Relaxed structures from a DFT study of one triplet O2 molecule in amorphous SiO2 of low density

They can include metastable forms, forms that only their symmetry keeps from distorting, and reference structures, such as a clean host or a free molecule. Many lattices were held, and may come from another functional. Learned potentials proposed many of the starting structures, and made any amorphous part.

A cell of the film with one added O2 (74 O and 36 Si atoms, net moment 2 μB), relaxed in r2SCAN+rVV10:
110
Lattice="12.318 -0.1508 -0.2036 -0.1481 12.188 0.2682 -0.2065 0.2695 12.4608" pbc="T T T"
O 3.66 2.759 0.295
O 5.909 11.718 0.325
Si 11.814 1.94 0.434
O 5.265 9.162 0.442
O 9.315 11.214 0.508
Si 12.075 7.144 0.586
O 1.1 2.362 0.732
O 6.168 2.03 0.816
O 10.912 3.196 0.841
O 3.458 11.043 0.826
Si 5.095 3.246 0.863
Si 10.476 4.722 1.014
O 11.843 5.601 1.023
Si 4.301 8.001 1.043
Si 10.843 11.362 1.055
O 11.335 0.672 1.343
O 5.191 6.973 1.877
O 3.251 8.745 2.049
O 0.019 8.126 2.123
Si 2.874 10.328 2.153
O 11.08 10.272 2.22
O 1.277 10.475 2.161
O 4.967 3.713 2.388
O 9.637 4.856 2.379
O 7.583 6.525 2.847
Si 0.095 9.572 2.792
Si 6.041 6.885 3.238
Si 8.445 5.241 3.37
O 7.391 12.136 3.388
O 6.435 0.289 3.526
O 7.398 3.998 3.536
O 3.44 10.999 3.506
Si 5.778 4.079 3.734
O 5.459 5.633 4.11
O 5.947 8.257 4.098
O 0.379 9.266 4.344
O 3.548 1.022 4.663
O 9.111 5.658 4.786
O 5.289 3.077 4.877
Si 3.116 11.624 4.965
O 1.572 11.316 5.419
Si 4.312 2.062 5.642
O 9.983 8.089 5.588
Si 6.367 8.509 5.655
Si 0.991 9.819 5.732
Si 8.992 6.815 5.89
O 7.091 9.945 5.862
O 7.447 7.343 6.005
O 4.058 10.865 6.055
O 2.279 8.973 6.303
O 9.611 10.566 6.446
O 3.209 2.942 6.45
O 7.704 0.152 6.614
O 5.214 1.151 6.616
O 4.997 8.473 6.551
O 12.063 9.604 6.558
Si 10.496 9.213 6.67
Si 3.748 9.479 6.855
Si 8.063 10.788 6.857
O 9.462 6.203 7.327
Si 6.45 0.681 7.513
Si 2.924 3.047 8.036
O 10.205 8.562 8.137
O 3.656 9.72 8.449
O 7.946 10.237 8.382
O 1.911 1.869 8.464
O 6.834 1.942 8.473
O 2.283 4.464 8.525
Si 9.411 7.212 8.598
O 4.349 2.832 8.758
O 5.848 11.633 8.76
O 7.821 7.418 8.866
Si 5.775 2.659 9.473
Si 6.805 10.534 9.492
O 2.211 11.623 9.539
Si 1.632 0.815 9.646
O 0.05 0.459 9.668
Si 3.096 10.319 9.839
O 6.156 9.111 9.912
O 6.337 4.092 9.982
Si 2.401 5.039 10.045
O 10.039 6.691 9.992
O 1.895 6.562 10.204
Si 6.984 7.757 10.205
O 3.949 5.025 10.418
O 9.662 12.275 10.481
O 5.936 6.63 10.619
O 2.227 9.165 10.57
Si 11.334 0.367 10.677
O 5.476 1.724 10.761
Si 5.463 5.134 10.883
O 4.25 10.838 10.857
O 7.432 11.074 10.87
O 2.089 1.45 11.082
O 1.644 4.051 11.089
O 11.334 1.856 11.332
Si 2.065 7.741 11.307
O 8.089 7.828 11.4
Si 9.478 7 11.496
Si 8.485 12.055 11.579
O 7.875 1.248 11.712
Si 2.029 2.779 12.036
Si 6.3 1.282 12.081
O 11.551 11.492 12.149
O 0.759 7.75 12.227
O 9.34 5.572 12.264
O 3.336 7.49 12.299
O 10.516 7.929 12.313
O 5.51 4.731 12.445
Si 4.578 10.907 12.433

A cell of the film with one added O2 (74 O and 36 Si atoms, net moment 2 μB), relaxed in r2SCAN+rVV10:
110
Lattice="12.318 -0.1508 -0.2036 -0.1481 12.188 0.2682 -0.2065 0.2695 12.4608" pbc="T T T"
O 3.632 2.75 0.313
O 5.884 11.71 0.325
Si 11.786 1.937 0.442
O 5.248 9.157 0.461
O 9.292 11.214 0.516
Si 12.051 7.131 0.6
O 1.07 2.371 0.744
O 6.143 2.019 0.821
O 10.875 3.188 0.845
O 3.436 11.033 0.841
Si 5.071 3.235 0.875
Si 10.437 4.713 1.023
O 11.803 5.592 1.039
Si 4.28 7.994 1.05
Si 10.822 11.356 1.062
O 11.314 0.666 1.35
O 5.166 6.96 1.882
O 2.372 5.318 1.956
O -0.004 8.113 2.137
O 3.229 8.732 2.059
Si 2.852 10.315 2.166
O 11.058 10.263 2.224
O 1.255 10.462 2.172
O 4.952 3.692 2.403
O 9.599 4.841 2.389
Si 0.07 9.562 2.802
O 7.55 6.514 2.865
O 2.003 4.783 2.993
Si 6.007 6.873 3.249
Si 8.417 5.232 3.388
O 3.417 10.986 3.52
O 7.372 3.991 3.568
Si 5.751 4.068 3.751
O 5.418 5.621 4.118
O 5.911 8.242 4.111
O 0.35 9.258 4.355
O 3.524 1.011 4.673
O 9.093 5.656 4.797
O 5.262 3.065 4.894
Si 3.088 11.613 4.977
O 1.543 11.308 5.428
O 9.954 8.087 5.6
Si 4.28 2.053 5.657
Si 6.336 8.499 5.665
Si 0.961 9.812 5.743
Si 8.966 6.811 5.901
O 7.061 9.935 5.867
O 7.419 7.334 6.014
O 4.027 10.856 6.071
O 2.248 8.965 6.314
O 3.175 2.934 6.46
O 9.579 10.563 6.458
O 7.668 0.143 6.626
O 5.18 1.143 6.633
O 4.968 8.465 6.564
O 12.033 9.601 6.568
Si 10.466 9.21 6.682
Si 3.717 9.469 6.869
Si 8.029 10.78 6.865
O 9.435 6.199 7.338
Si 6.419 0.675 7.528
Si 2.897 3.047 8.046
O 10.175 8.559 8.149
O 7.91 10.226 8.388
O 1.886 1.87 8.481
O 6.806 1.938 8.483
O 2.257 4.464 8.534
O 3.622 9.708 8.463
Si 9.384 7.207 8.609
O 4.326 2.837 8.762
O 5.818 11.628 8.78
O 7.793 7.409 8.88
Si 5.748 2.657 9.482
Si 6.776 10.525 9.504
O 2.191 11.624 9.55
O 0.026 0.453 9.676
Si 1.607 0.813 9.66
O 6.127 9.103 9.925
Si 3.062 10.311 9.852
O 6.314 4.087 9.997
O 10.013 6.686 10.003
Si 2.379 5.038 10.055
O 1.871 6.561 10.211
Si 6.959 7.752 10.219
O 3.927 5.024 10.426
O 9.639 12.27 10.487
O 5.917 6.624 10.642
O 2.179 9.166 10.579
Si 11.311 0.361 10.685
O 5.444 1.72 10.767
Si 5.439 5.129 10.898
O 4.219 10.818 10.87
O 7.412 11.061 10.879
O 2.057 1.448 11.098
O 1.623 4.051 11.1
O 11.313 1.85 11.34
Si 2.038 7.738 11.315
O 8.068 7.833 11.41
Si 9.453 6.999 11.506
Si 8.461 12.048 11.585
O 7.847 1.241 11.71
Si 2.002 2.78 12.049
Si 6.272 1.274 12.083
O 0.739 7.729 12.246
O 11.529 11.485 12.155
O 9.305 5.571 12.274
O 3.321 7.499 12.293
O 10.496 7.923 12.323
Si 4.554 10.896 12.444
O 5.481 4.724 12.46

A cell of the film with one added O2 (74 O and 36 Si atoms, net moment 2 μB), relaxed in r2SCAN+rVV10:
110
Lattice="12.318 -0.1508 -0.2036 -0.1481 12.188 0.2682 -0.2065 0.2695 12.4608" pbc="T T T"
O 3.632 2.752 0.289
O 5.885 11.701 0.314
Si 11.788 1.933 0.436
O 5.24 9.147 0.443
O 9.301 11.21 0.498
Si 12.053 7.124 0.586
O 1.073 2.362 0.729
O 6.133 2.008 0.823
O 3.437 11.031 0.83
Si 5.068 3.231 0.862
O 10.881 3.181 0.854
Si 10.446 4.709 1.02
O 11.815 5.586 1.034
Si 4.275 7.987 1.045
Si 10.829 11.351 1.044
O 11.321 0.658 1.341
O 5.162 6.958 1.883
O 3.225 8.731 2.049
O 0.012 8.114 2.114
Si 2.855 10.316 2.157
O 11.061 10.255 2.205
O 1.258 10.47 2.169
O 4.934 3.699 2.386
O 9.604 4.852 2.382
Si 0.075 9.56 2.787
O 7.494 10.45 2.798
O 7.549 6.519 2.865
O 7.35 11.618 3.138
Si 6.003 6.867 3.25
Si 8.413 5.231 3.376
O 7.368 3.987 3.531
O 3.428 10.98 3.51
Si 5.749 4.06 3.731
O 5.421 5.61 4.114
O 5.893 8.23 4.12
O 0.349 9.25 4.34
O 3.529 0.999 4.666
O 9.08 5.637 4.795
O 5.272 3.048 4.871
Si 3.094 11.601 4.968
O 1.548 11.295 5.415
Si 4.29 2.043 5.642
O 9.949 8.069 5.589
Si 6.329 8.482 5.672
Si 0.961 9.8 5.73
Si 8.96 6.794 5.896
O 7.053 9.918 5.876
O 7.414 7.318 6.014
O 4.03 10.841 6.062
O 2.246 8.953 6.304
O 3.189 2.931 6.444
O 9.577 10.546 6.44
O 7.673 0.132 6.615
O 5.187 1.135 6.622
O 4.962 8.448 6.573
O 12.031 9.588 6.552
Si 10.464 9.195 6.667
Si 3.713 9.457 6.864
Si 8.031 10.768 6.859
O 9.434 6.187 7.334
Si 6.425 0.664 7.518
Si 2.909 3.037 8.031
O 10.178 8.548 8.136
O 7.922 10.222 8.387
O 1.899 1.856 8.459
O 6.814 1.923 8.476
O 2.268 4.453 8.519
O 3.614 9.704 8.456
Si 9.385 7.199 8.602
O 4.336 2.825 8.75
O 5.821 11.616 8.766
O 7.795 7.405 8.872
Si 5.757 2.648 9.473
Si 6.781 10.519 9.496
O 2.174 11.61 9.547
Si 1.605 0.81 9.644
O 0.019 0.469 9.657
Si 3.059 10.306 9.845
O 6.131 9.099 9.92
O 6.322 4.08 9.98
Si 2.385 5.027 10.04
O 10.014 6.68 9.996
O 1.888 6.554 10.192
Si 6.959 7.743 10.211
O 3.93 5.001 10.422
O 9.635 12.278 10.472
O 5.91 6.617 10.624
O 2.191 9.156 10.582
Si 11.307 0.369 10.669
O 5.45 1.718 10.763
Si 5.445 5.118 10.884
O 4.218 10.822 10.857
O 7.412 11.063 10.871
O 2.057 1.444 11.081
O 1.617 4.046 11.083
O 11.304 1.853 11.334
Si 2.041 7.724 11.306
O 8.063 7.814 11.406
Si 9.453 6.986 11.5
Si 8.462 12.05 11.574
O 7.848 1.239 11.714
Si 2 2.776 12.031
Si 6.272 1.269 12.082
O 11.534 11.49 12.135
O 0.731 7.712 12.218
O 9.316 5.556 12.265
O 3.311 7.476 12.3
O 10.492 7.913 12.319
O 5.494 4.712 12.446
Si 4.552 10.891 12.431

A cell of the film with one added O2 (74 O and 36 Si atoms, net moment 2 μB), relaxed in r2SCAN+rVV10:
110
Lattice="12.318 -0.1508 -0.2036 -0.1481 12.188 0.2682 -0.2065 0.2695 12.4608" pbc="T T T"
O 3.627 2.724 0.277
O 5.873 11.679 0.303
Si 11.783 1.904 0.419
O 5.231 9.125 0.423
O 9.288 11.178 0.491
Si 12.047 7.105 0.571
O 1.068 2.329 0.713
O 6.131 1.988 0.806
Si 5.063 3.208 0.848
O 10.879 3.157 0.831
O 3.423 11.004 0.809
Si 10.446 4.685 1.001
O 11.816 5.561 1.007
Si 4.27 7.963 1.027
Si 10.818 11.324 1.035
O 11.309 0.633 1.326
O 5.161 6.935 1.861
O 3.223 8.707 2.035
O -0.002 8.086 2.107
Si 2.847 10.29 2.14
O 11.053 10.23 2.197
O 1.25 10.438 2.156
O 4.934 3.676 2.373
O 9.611 4.827 2.367
O 7.552 6.494 2.835
Si 0.066 9.532 2.778
Si 6.009 6.847 3.224
Si 8.417 5.209 3.356
O 7.369 3.966 3.513
O 3.421 10.963 3.489
Si 5.75 4.041 3.716
O 5.427 5.593 4.094
O 5.91 8.217 4.086
O 0.34 9.225 4.332
O 3.524 0.983 4.647
O 9.079 5.622 4.775
O 5.271 3.03 4.858
Si 3.087 11.585 4.948
O 1.542 11.277 5.395
Si 4.285 2.025 5.627
O 9.953 8.051 5.577
Si 6.333 8.47 5.642
Si 0.956 9.783 5.717
O 7.055 9.907 5.848
Si 8.96 6.779 5.878
O 7.415 7.306 5.992
O 4.025 10.827 6.042
O 0.293 5.906 6.303
O 2.244 8.937 6.285
O 3.184 2.911 6.431
O 9.575 10.528 6.432
O 4.962 8.434 6.538
O 12.028 9.58 6.543
O 7.668 0.113 6.603
O 5.178 1.112 6.608
Si 10.464 9.178 6.657
Si 3.713 9.44 6.84
Si 8.027 10.749 6.843
O 9.425 6.167 7.317
O 0.269 6.622 7.296
Si 6.417 0.644 7.503
Si 2.897 3.013 8.017
O 10.173 8.529 8.125
O 1.883 1.835 8.443
O 3.62 9.682 8.434
O 7.909 10.198 8.367
O 6.804 1.905 8.46
O 2.256 4.43 8.505
Si 9.38 7.178 8.586
O 4.321 2.798 8.741
O 5.814 11.597 8.752
O 7.79 7.384 8.857
Si 5.745 2.625 9.458
Si 6.772 10.496 9.48
O 2.173 11.587 9.52
O 0.015 0.432 9.646
Si 1.598 0.782 9.626
Si 3.058 10.283 9.822
O 6.123 9.075 9.903
O 6.309 4.059 9.964
Si 2.373 5.003 10.027
O 10.009 6.657 9.98
O 1.868 6.527 10.185
Si 6.953 7.721 10.195
O 3.92 4.987 10.404
O 9.629 12.244 10.463
O 5.905 6.594 10.61
O 2.19 9.13 10.554
Si 11.302 0.336 10.658
O 5.445 1.694 10.748
O 4.212 10.802 10.839
Si 5.434 5.097 10.868
O 7.403 11.035 10.856
O 2.055 1.416 11.063
O 1.612 4.016 11.069
O 11.301 1.823 11.317
Si 2.033 7.704 11.289
O 8.058 7.793 11.391
Si 9.447 6.964 11.484
Si 8.454 12.019 11.564
O 7.842 1.21 11.699
Si 1.997 2.745 12.017
Si 6.266 1.244 12.067
O 11.523 11.458 12.126
O 0.725 7.71 12.206
O 9.31 5.534 12.251
O 3.303 7.454 12.283
O 10.485 7.891 12.305
O 5.482 4.69 12.43
Si 4.542 10.869 12.414

A cell of the film with one added O2 (74 O and 36 Si atoms, net moment 2 μB), relaxed in r2SCAN+rVV10:
110
Lattice="12.318 -0.1508 -0.2036 -0.1481 12.188 0.2682 -0.2065 0.2695 12.4608" pbc="T T T"
O 3.627 2.727 0.276
O 5.874 11.681 0.301
Si 11.784 1.904 0.419
O 5.233 9.125 0.421
O 9.289 11.18 0.489
Si 12.048 7.101 0.57
O 1.068 2.332 0.713
O 6.13 1.989 0.803
Si 5.063 3.21 0.845
O 10.878 3.155 0.833
O 3.425 11.003 0.808
Si 10.446 4.683 1.001
O 11.815 5.559 1.008
Si 4.272 7.963 1.025
Si 10.819 11.323 1.033
O 11.312 0.631 1.325
O 5.164 6.936 1.859
O 3.225 8.706 2.034
O 0 8.084 2.104
Si 2.848 10.289 2.139
O 11.054 10.227 2.194
O 1.251 10.436 2.153
O 4.935 3.68 2.37
O 9.61 4.825 2.367
O 7.554 6.493 2.837
Si 0.067 9.53 2.775
Si 6.01 6.848 3.224
Si 8.417 5.208 3.357
O 7.369 3.966 3.516
O 3.42 10.962 3.489
Si 5.749 4.043 3.715
O 5.426 5.595 4.094
O 5.911 8.218 4.086
O 0.343 9.223 4.329
O 3.524 0.981 4.646
O 9.083 5.621 4.774
O 5.267 3.032 4.854
Si 3.087 11.583 4.947
O 1.542 11.275 5.395
Si 4.285 2.024 5.625
O 9.956 8.05 5.577
Si 6.335 8.47 5.641
Si 0.958 9.78 5.714
O 7.057 9.906 5.848
Si 8.962 6.777 5.878
O 7.417 7.305 5.99
O 4.025 10.825 6.042
O 2.246 8.933 6.283
O 3.182 2.908 6.429
O 0.214 5.965 6.357
O 9.578 10.527 6.431
O 4.964 8.433 6.538
O 12.031 9.577 6.541
O 7.671 0.113 6.601
O 5.183 1.114 6.603
Si 10.466 9.177 6.657
Si 3.714 9.438 6.839
Si 8.03 10.749 6.842
O 9.427 6.166 7.316
O 0.241 6.626 7.387
Si 6.42 0.644 7.5
Si 2.899 3.012 8.014
O 10.174 8.528 8.125
O 1.886 1.833 8.443
O 3.617 9.679 8.433
O 7.913 10.199 8.367
O 6.806 1.905 8.458
O 2.256 4.429 8.502
Si 9.383 7.177 8.586
O 4.324 2.799 8.736
O 5.815 11.596 8.748
O 7.793 7.383 8.856
Si 5.748 2.626 9.455
Si 6.774 10.497 9.478
O 2.172 11.586 9.522
O 0.015 0.434 9.645
Si 1.599 0.782 9.626
Si 3.057 10.282 9.822
O 6.125 9.075 9.901
O 6.311 4.059 9.962
Si 2.374 5.003 10.024
O 10.011 6.655 9.98
O 1.872 6.528 10.18
Si 6.954 7.721 10.193
O 3.921 4.985 10.399
O 9.629 12.245 10.462
O 5.905 6.595 10.605
O 2.189 9.13 10.556
Si 11.302 0.337 10.657
O 5.445 1.695 10.745
O 4.213 10.801 10.837
Si 5.435 5.098 10.865
O 7.403 11.038 10.855
O 2.055 1.417 11.063
O 1.612 4.018 11.067
O 11.302 1.823 11.317
Si 2.034 7.703 11.288
O 8.058 7.789 11.39
Si 9.448 6.961 11.483
Si 8.454 12.021 11.562
O 7.842 1.212 11.698
Si 1.996 2.747 12.016
Si 6.266 1.246 12.065
O 11.523 11.457 12.123
O 0.726 7.703 12.204
O 9.311 5.531 12.25
O 3.304 7.454 12.282
O 10.485 7.889 12.304
O 5.483 4.692 12.426
Si 4.543 10.869 12.412
